Relaxed crystal structures

CsCo3O6 (C2/m), relaxed in r2SCAN:
{"group": "C2/m", "cell": {"a": 4.856, "b": 8.407, "c": 7.186, "beta": 102.49}, "sites": [["Cs", "2a", 0, 0, 0], ["Co", "2d", 0, 0.5, 0.5], ["Co", "4h", 0, 0.1668, 0.5], ["O", "4i", 0.2105, 0, 0.6342], ["O", "8j", 0.2094, 0.3333, 0.6346]]}

RbCo3O6 (C2/m), relaxed in r2SCAN:
{"group": "C2/m", "cell": {"a": 4.853, "b": 8.4, "c": 6.824, "beta": 103.23}, "sites": [["Rb", "2a", 0, 0, 0], ["Co", "2d", 0, 0.5, 0.5], ["Co", "4h", 0, 0.1669, 0.5], ["O", "4i", 0.2129, 0, 0.6418], ["O", "8j", 0.2123, 0.3334, 0.6423]]}
